Relaxed structures: R-3m CuGaO2(01-12) on F-43m GaAs(110)

4 cells of CuGaO2(01-12) on 3 of GaAs(110), with [2-1-10] along [001]; the film is strained by +0.3% and −4.6% in the plane and +1.8% along its normal. The learned potential PET-MAD placed the film on the substrate, for up to three pairs of terminations. DFT then relaxed up to 6 Å on each side of the interface, with the rest of the substrate held and the rest of the film rigid, and the same atoms of each slab alone.

The interface (36 As, 36 Cu, 72 Ga and 72 O atoms), relaxed in r2SCAN+rVV10:
216
Lattice="0 5.6497 0 -11.9848 0 0 0 0 60.48" pbc="T T F"
As -7.998 1.229 7.578
As -4.003 1.229 7.578
As -0.008 1.229 7.578
Ga -9.995 2.421 8.247
Ga -6 2.421 8.247
Ga -2.005 2.421 8.247
Ga -7.991 0.015 9.732
Ga -3.996 0.015 9.732
Ga -0.001 0.015 9.732
As -9.99 4.246 9.832
As -5.995 4.246 9.832
As -2 4.246 9.832
As -7.991 1.387 11.798
As -3.996 1.387 11.798
As -0.001 1.387 11.798
Ga -9.987 2.811 11.829
Ga -5.992 2.811 11.829
Ga -1.998 2.811 11.829
Ga -7.99 0 13.811
Ga -3.995 0 13.811
Ga 0 0 13.811
As -9.987 4.237 13.811
As -5.992 4.237 13.811
As -1.997 4.237 13.811
As -7.99 1.412 15.808
As -3.995 1.412 15.808
As 0 1.412 15.808
Ga -9.987 2.825 15.808
Ga -5.992 2.825 15.808
Ga -1.997 2.825 15.808
Ga -7.99 0 17.806
Ga -3.995 0 17.806
Ga 0 0 17.806
As -9.987 4.237 17.806
As -5.992 4.237 17.806
As -1.997 4.237 17.806
As -7.99 1.412 19.803
As -3.995 1.412 19.803
As 0 1.412 19.803
Ga -9.987 2.825 19.803
Ga -5.992 2.825 19.803
Ga -1.997 2.825 19.803
Ga -7.99 0 21.801
Ga -3.995 0 21.801
Ga 0 0 21.801
As -9.987 4.237 21.801
As -5.992 4.237 21.801
As -1.997 4.237 21.801
As -7.99 1.412 23.798
As -3.995 1.412 23.798
As 0 1.412 23.798
Ga -9.987 2.825 23.798
Ga -5.992 2.825 23.798
Ga -1.997 2.825 23.798
As -10.045 4.276 25.73
Ga -7.984 5.565 25.694
Ga -0.059 0.038 25.835
As -5.938 4.24 25.776
Ga -3.948 0.031 25.861
As -2.001 4.189 25.874
As -8.019 1.516 27.518
Ga -5.954 2.749 27.71
Ga -10.02 2.858 27.684
As -11.974 1.421 27.891
As -3.971 1.377 27.97
Ga -1.991 2.862 27.997
Ga -8.109 5.415 29.047
As -6.234 4.134 29.661
Ga -11.793 5.367 29.674
As -9.81 3.993 29.801
Ga -4.183 5.386 29.872
As -1.976 4.199 30.073
O -11.32 0.021 31.698
O -5.041 0.015 31.802
O -5.106 2.744 31.981
O -11.246 2.788 31.966
Ga -6.32 4.162 32.249
Cu -9.417 5.622 32.221
Cu -9.42 2.789 32.383
Ga -0.429 4.174 32.412
Ga -6.229 1.369 32.485
Cu -3.384 0.029 32.61
Ga -0.284 1.392 32.586
Cu -3.408 2.735 32.591
O -7.562 5.617 32.727
O -7.601 2.757 32.847
O -1.628 2.745 33.038
O -1.587 5.632 33.008
O -5.92 4.207 34.296
O -5.901 1.349 34.39
O -11.893 4.204 34.376
O -11.863 1.357 34.466
Ga -7.139 2.791 34.841
Cu -10.094 1.363 34.931
Cu -4.125 1.362 34.938
Ga -1.135 2.789 34.941
Cu -10.122 4.193 34.874
Cu -4.15 4.194 34.882
Ga -7.126 5.587 34.871
Ga -1.13 5.593 34.946
O -8.331 1.359 35.412
O -8.358 4.194 35.406
O -2.357 1.362 35.474
O -2.38 4.193 35.464
O -6.637 2.783 36.825
O -6.637 5.598 36.837
O -0.638 2.783 36.861
O -0.638 5.599 36.868
Ga -7.862 1.365 37.389
Ga -1.869 1.365 37.389
Cu -10.857 2.777 37.387
Cu -4.865 2.777 37.387
Ga -7.862 4.19 37.389
Ga -1.869 4.19 37.389
Cu -10.857 5.602 37.387
Cu -4.865 5.602 37.387
O -9.09 2.772 37.935
O -3.097 2.772 37.935
O -9.09 5.597 37.935
O -3.097 5.597 37.935
O -7.37 1.372 39.345
O -1.377 1.372 39.345
O -7.37 4.197 39.345
O -1.377 4.197 39.345
Cu -11.592 1.364 39.887
Cu -5.6 1.364 39.887
Ga -8.597 2.777 39.89
Ga -2.604 2.777 39.89
Cu -11.592 4.189 39.887
Cu -5.6 4.189 39.887
Ga -8.597 5.602 39.89
Ga -2.604 5.602 39.89
O -9.825 1.36 40.436
O -3.832 1.36 40.436
O -9.825 4.184 40.436
O -3.832 4.184 40.436
O -8.105 2.784 41.846
O -2.112 2.784 41.846
O -8.105 5.609 41.846
O -2.112 5.609 41.846
Ga -9.332 1.365 42.39
Ga -3.339 1.365 42.39
Cu -6.335 2.777 42.388
Cu -0.343 2.777 42.388
Ga -9.332 4.19 42.39
Ga -3.339 4.19 42.39
Cu -6.335 5.602 42.388
Cu -0.343 5.602 42.388
O -10.56 2.772 42.936
O -4.567 2.772 42.936
O -10.56 5.597 42.936
O -4.567 5.597 42.936
O -8.84 1.372 44.346
O -2.847 1.372 44.346
O -8.84 4.197 44.346
O -2.847 4.197 44.346
Cu -7.07 1.364 44.888
Cu -1.077 1.364 44.888
Ga -10.067 2.777 44.891
Ga -4.074 2.777 44.891
Cu -7.07 4.189 44.888
Cu -1.077 4.189 44.888
Ga -10.067 5.602 44.891
Ga -4.074 5.602 44.891
O -11.295 1.36 45.437
O -5.302 1.36 45.437
O -11.295 4.184 45.437
O -5.302 4.184 45.437
O -9.575 2.784 46.847
O -3.582 2.784 46.847
O -9.575 5.609 46.847
O -3.582 5.609 46.847
Ga -10.802 1.365 47.391
Ga -4.809 1.365 47.391
Cu -7.805 2.777 47.389
Cu -1.812 2.777 47.389
Ga -10.802 4.19 47.391
Ga -4.809 4.19 47.391
Cu -7.805 5.602 47.389
Cu -1.812 5.602 47.389
O -6.037 2.772 47.937
O -0.045 2.772 47.937
O -6.037 5.597 47.937
O -0.045 5.597 47.937
O -10.305 1.361 49.344
O -4.313 1.361 49.344
O -10.305 4.186 49.344
O -4.313 4.186 49.344
Cu -8.536 1.358 49.84
Cu -2.543 1.358 49.84
Cu -8.536 4.183 49.84
Cu -2.543 4.183 49.84
Ga -11.512 2.775 49.895
Ga -5.52 2.775 49.895
Ga -11.512 5.599 49.895
Ga -5.52 5.599 49.895
O -6.766 1.362 50.358
O -0.774 1.362 50.358
O -6.766 4.187 50.358
O -0.774 4.187 50.358
O -11.112 2.773 51.911
O -5.12 2.773 51.911
O -11.112 5.598 51.911
O -5.12 5.598 51.911
Ga -6.479 1.363 52.287
Ga -0.487 1.363 52.287
Cu -9.289 2.772 52.318
Cu -3.296 2.772 52.318
Ga -6.479 4.188 52.287
Ga -0.487 4.188 52.287
Cu -9.289 5.597 52.318
Cu -3.296 5.597 52.318
O -7.526 2.776 52.902
O -1.534 2.776 52.902
O -7.526 5.601 52.902
O -1.534 5.601 52.902

The strained slab of R-3m CuGaO2(01-12) alone (36 Cu, 36 Ga and 72 O atoms), relaxed in r2SCAN+rVV10:
144
Lattice="0 5.6497 0 -11.9848 0 0 0 0 34.56" pbc="T T F"
O -11.132 2.775 6.778
O -5.139 2.775 6.777
O -11.132 5.6 6.777
O -5.14 5.6 6.778
Ga -6.189 1.363 7.384
Ga -0.197 1.363 7.384
Cu -9.373 2.775 7.357
Cu -3.38 2.775 7.356
Ga -6.189 4.188 7.384
Ga -0.197 4.188 7.384
Cu -9.372 5.6 7.356
Cu -3.38 5.6 7.357
O -7.551 2.775 7.761
O -1.558 2.776 7.761
O -7.55 5.601 7.761
O -1.558 5.6 7.761
O -11.89 1.363 9.31
O -5.898 1.363 9.31
O -11.891 4.188 9.31
O -5.898 4.188 9.31
Cu -10.124 1.363 9.833
Cu -4.131 1.363 9.833
Ga -7.145 2.776 9.779
Ga -1.152 2.776 9.779
Cu -10.124 4.188 9.833
Cu -4.131 4.188 9.833
Ga -7.145 5.6 9.779
Ga -1.152 5.6 9.779
O -8.353 1.363 10.324
O -2.361 1.363 10.324
O -8.354 4.188 10.324
O -2.361 4.188 10.324
O -6.637 2.777 11.737
O -0.644 2.777 11.737
O -6.637 5.602 11.737
O -0.644 5.602 11.737
Ga -7.861 1.364 12.279
Ga -1.868 1.364 12.279
Cu -10.856 2.776 12.276
Cu -4.864 2.776 12.276
Ga -7.861 4.189 12.279
Ga -1.868 4.189 12.279
Cu -10.856 5.6 12.276
Cu -4.864 5.6 12.276
O -9.089 2.771 12.825
O -3.096 2.771 12.825
O -9.089 5.596 12.825
O -3.096 5.596 12.825
O -7.369 1.371 14.235
O -1.376 1.371 14.235
O -7.369 4.196 14.235
O -1.376 4.196 14.235
Cu -11.591 1.363 14.777
Cu -5.599 1.363 14.777
Ga -8.596 2.776 14.779
Ga -2.603 2.776 14.779
Cu -11.591 4.188 14.777
Cu -5.599 4.188 14.777
Ga -8.596 5.601 14.779
Ga -2.603 5.601 14.779
O -9.824 1.358 15.325
O -3.831 1.358 15.325
O -9.824 4.183 15.325
O -3.831 4.183 15.325
O -8.104 2.783 16.735
O -2.111 2.783 16.735
O -8.104 5.608 16.735
O -2.111 5.608 16.735
Ga -9.331 1.364 17.279
Ga -3.338 1.364 17.279
Cu -6.334 2.776 17.277
Cu -0.342 2.776 17.277
Ga -9.331 4.189 17.279
Ga -3.338 4.189 17.279
Cu -6.334 5.6 17.277
Cu -0.342 5.6 17.277
O -10.559 2.771 17.826
O -4.566 2.771 17.826
O -10.559 5.596 17.826
O -4.566 5.596 17.826
O -8.839 1.371 19.236
O -2.846 1.371 19.236
O -8.839 4.196 19.236
O -2.846 4.196 19.236
Cu -7.069 1.363 19.778
Cu -1.077 1.363 19.778
Ga -10.066 2.776 19.78
Ga -4.073 2.776 19.78
Cu -7.069 4.188 19.778
Cu -1.077 4.188 19.778
Ga -10.066 5.601 19.78
Ga -4.073 5.601 19.78
O -11.294 1.358 20.326
O -5.301 1.358 20.326
O -11.294 4.183 20.326
O -5.301 4.183 20.326
O -9.574 2.783 21.736
O -3.581 2.783 21.736
O -9.574 5.608 21.736
O -3.581 5.608 21.736
Ga -10.801 1.364 22.28
Ga -4.808 1.364 22.28
Cu -7.804 2.776 22.278
Cu -1.812 2.776 22.278
Ga -10.801 4.189 22.28
Ga -4.808 4.189 22.28
Cu -7.804 5.6 22.278
Cu -1.812 5.6 22.278
O -6.036 2.771 22.827
O -0.044 2.771 22.827
O -6.036 5.596 22.827
O -0.044 5.596 22.827
O -10.304 1.36 24.233
O -4.312 1.36 24.233
O -10.304 4.185 24.233
O -4.312 4.185 24.233
Cu -8.535 1.357 24.729
Cu -2.542 1.357 24.729
Cu -8.535 4.182 24.729
Cu -2.542 4.182 24.729
Ga -11.511 2.773 24.785
Ga -5.519 2.773 24.785
Ga -11.511 5.598 24.785
Ga -5.519 5.598 24.785
O -6.765 1.361 25.247
O -0.773 1.361 25.247
O -6.765 4.185 25.247
O -0.773 4.185 25.247
O -11.111 2.772 26.8
O -5.119 2.772 26.8
O -11.111 5.597 26.8
O -5.119 5.597 26.8
Ga -6.478 1.362 27.176
Ga -0.486 1.362 27.176
Cu -9.288 2.771 27.207
Cu -3.295 2.771 27.207
Ga -6.478 4.187 27.176
Ga -0.486 4.187 27.176
Cu -9.288 5.596 27.207
Cu -3.295 5.596 27.207
O -7.525 2.774 27.791
O -1.533 2.774 27.791
O -7.525 5.599 27.791
O -1.533 5.599 27.791
